Relaxed structures: R-3m NiBr2(0001) on R-3 SbI3(0001)

4 cells of NiBr2(0001) on 1 of SbI3(0001), with [2-1-10] along [1-210]; the film is strained by +2.0% and +2.0% in the plane and −2.2% along its normal. The learned potential PET-MAD placed the film on the substrate, for up to three pairs of terminations. DFT then relaxed up to 6 Å on each side of the interface, with the rest of the substrate held and the rest of the film rigid, and the same atoms of each slab alone.

The interface (24 Br, 18 I, 12 Ni and 6 Sb atoms), relaxed in r2SCAN+rVV10:
60
Lattice="7.4315 0 0 -3.7157 6.4359 0 0 0 50.4" pbc="T T F"
I 1.218 2.159 7.441
I -2.451 4.308 7.439
I 1.245 6.409 7.441
Sb 0.005 0.001 9.221
Sb 0.004 4.295 9.182
I -1.205 2.13 10.966
I 2.479 4.321 10.964
I -1.262 6.42 10.97
I 4.919 0.023 14.305
I 1.276 2.164 14.305
I 4.952 4.249 14.305
Sb 3.716 2.145 16.048
Sb 0 4.291 16.109
I -1.237 2.187 17.852
I 2.44 4.271 17.852
I -1.203 6.413 17.852
I 4.997 0.001 21.179
I 1.225 2.128 21.184
I -2.479 4.331 21.181
Sb 0.007 0.008 22.91
Sb 3.726 2.155 22.972
I 2.486 0.082 24.72
I 6.139 2.108 24.734
I 2.55 4.262 24.728
Br 0.148 2.259 28.303
Br 3.852 2.256 28.295
Br -1.724 5.463 28.31
Br 1.99 5.483 28.306
Ni 1.998 1.182 29.694
Ni 5.711 1.188 29.693
Ni 0.138 4.401 29.7
Ni 3.85 4.399 29.695
Br 0.137 0.112 31.084
Br 3.854 0.113 31.086
Br -1.721 3.327 31.087
Br 1.997 3.328 31.087
Br 1.996 1.184 34.279
Br 5.711 1.184 34.279
Br 0.138 4.402 34.279
Br 3.853 4.402 34.279
Ni 0.138 0.111 35.666
Ni 3.853 0.111 35.666
Ni -1.72 3.329 35.666
Ni 1.996 3.329 35.666
Br 0.138 2.256 37.054
Br 3.853 2.256 37.054
Br -1.72 5.474 37.054
Br 1.996 5.474 37.054
Br 0.138 0.111 40.216
Br 3.853 0.111 40.216
Br -1.72 3.329 40.216
Br 1.996 3.329 40.216
Ni 0.138 2.256 41.604
Ni 3.853 2.256 41.604
Ni -1.72 5.474 41.604
Ni 1.996 5.474 41.604
Br 1.996 1.184 42.992
Br 5.711 1.184 42.992
Br 0.138 4.402 42.992
Br 3.853 4.402 42.992

The strained slab of R-3m NiBr2(0001) alone (24 Br and 12 Ni atoms), relaxed in r2SCAN+rVV10:
36
Lattice="7.4315 0 0 -3.7157 6.4359 0 0 0 28" pbc="T T F"
Br 0.138 2.256 6.675
Br 3.854 2.256 6.675
Br -1.72 5.474 6.675
Br 1.996 5.474 6.675
Ni 1.996 1.184 8.062
Ni 5.712 1.184 8.062
Ni 0.138 4.402 8.062
Ni 3.854 4.402 8.062
Br 0.138 0.111 9.45
Br 3.854 0.111 9.45
Br -1.72 3.329 9.45
Br 1.996 3.329 9.45
Br 1.996 1.184 12.612
Br 5.712 1.184 12.612
Br 0.138 4.402 12.612
Br 3.854 4.402 12.612
Ni 0.138 0.111 14
Ni 3.854 0.111 14
Ni -1.72 3.329 14
Ni 1.996 3.329 14
Br 0.138 2.256 15.388
Br 3.854 2.256 15.388
Br -1.72 5.474 15.388
Br 1.996 5.474 15.388
Br 0.138 0.111 18.55
Br 3.854 0.111 18.55
Br -1.72 3.329 18.55
Br 1.996 3.329 18.55
Ni 0.138 2.256 19.938
Ni 3.854 2.256 19.938
Ni -1.72 5.474 19.938
Ni 1.996 5.474 19.938
Br 1.996 1.184 21.325
Br 5.712 1.184 21.325
Br 0.138 4.402 21.325
Br 3.854 4.402 21.325
